Relaxed structures: Hg0.375Cd0.125Mg0.5Te/Cd0.875Mg0.125Te on CdTe(001)

Each layer is strained to the substrate's lattice, and an alloy is one quasirandom cell.

A superlattice of the two layers (Cd24Hg11Mg13Te48), relaxed in r2SCAN:
96
Lattice="9.232 0 0 0 9.232 0 0 0 38.8425" pbc="T T T"
Hg 9.229 0.005 0.81
Mg 4.62 4.603 0.813
Hg 9.225 4.621 0.812
Hg 4.621 9.22 0.806
Te 2.338 4.624 2.411
Te 6.888 4.654 2.428
Te 2.308 9.229 2.445
Te 6.925 9.215 2.46
Mg 6.922 6.922 4.049
Hg 2.313 2.318 4.059
Hg 6.919 2.325 4.053
Cd 2.318 6.915 4.073
Te 9.2 6.881 5.649
Te 4.617 2.315 5.723
Te 9.23 2.338 5.693
Te 4.658 6.923 5.676
Mg 4.621 9.221 7.248
Mg 4.626 4.632 7.266
Mg 9.223 4.628 7.289
Hg 9.216 9.217 7.276
Te 2.313 4.656 8.826
Te 6.92 4.615 8.862
Te 2.348 9.201 8.863
Te 6.872 9.226 8.898
Cd 2.328 2.321 10.442
Mg 6.917 2.313 10.44
Mg 2.318 6.919 10.46
Mg 6.912 6.913 10.452
Te 9.211 2.309 12.021
Te 4.617 6.871 12.031
Te 9.229 6.928 11.993
Te 4.652 2.34 12.06
Mg 4.62 4.612 13.666
Hg 9.22 4.624 13.659
Hg 4.627 9.216 13.651
Hg 9.228 9.23 13.66
Te 2.332 4.627 15.254
Te 6.889 4.659 15.282
Te 2.313 9.226 15.285
Te 6.925 9.206 15.313
Hg 2.315 2.318 16.896
Hg 6.916 2.324 16.896
Cd 2.32 6.915 16.917
Mg 6.923 6.919 16.909
Te 0 2.314 18.528
Te 4.652 6.892 18.526
Te 9.208 6.924 18.498
Te 4.614 2.338 18.561
Mg 4.615 4.628 20.148
Cd 0 9.226 20.141
Cd 4.619 9.222 20.135
Cd 9.231 4.629 20.152
Te 2.335 4.616 21.748
Te 6.894 4.615 21.75
Te 2.309 9.229 21.769
Te 6.925 9.231 21.774
Cd 2.309 2.313 23.394
Cd 6.924 2.314 23.395
Cd 2.309 6.916 23.395
Cd 6.924 6.916 23.395
Te 4.618 2.308 25.03
Te 9.231 2.309 25.027
Te 0 6.922 25.023
Te 4.617 6.923 25.026
Cd 4.623 4.616 26.659
Cd 9.225 4.616 26.659
Cd 4.624 9.231 26.659
Cd 9.226 9.231 26.659
Te 2.308 4.616 28.279
Te 6.924 4.646 28.304
Te 2.311 9.23 28.283
Te 6.923 9.205 28.306
Cd 2.315 2.308 29.91
Cd 6.916 2.31 29.901
Cd 2.314 6.922 29.917
Mg 6.915 6.925 29.906
Te 9.23 2.306 31.527
Te 4.646 6.893 31.525
Te 9.201 6.924 31.501
Te 4.617 2.337 31.552
Mg 4.613 4.624 33.142
Cd 9.228 4.623 33.148
Cd 4.617 9.224 33.135
Cd 9.23 9.223 33.149
Te 2.334 4.615 34.741
Te 6.891 4.614 34.746
Te 2.311 9.229 34.772
Te 6.919 9.231 34.779
Cd 2.317 2.314 36.395
Cd 6.912 2.315 36.398
Cd 2.317 6.914 36.392
Cd 6.912 6.914 36.394
Te 4.614 2.333 38.046
Te 9.23 2.313 38.013
Te 4.614 6.879 38.043
Te 9.231 6.927 38.006
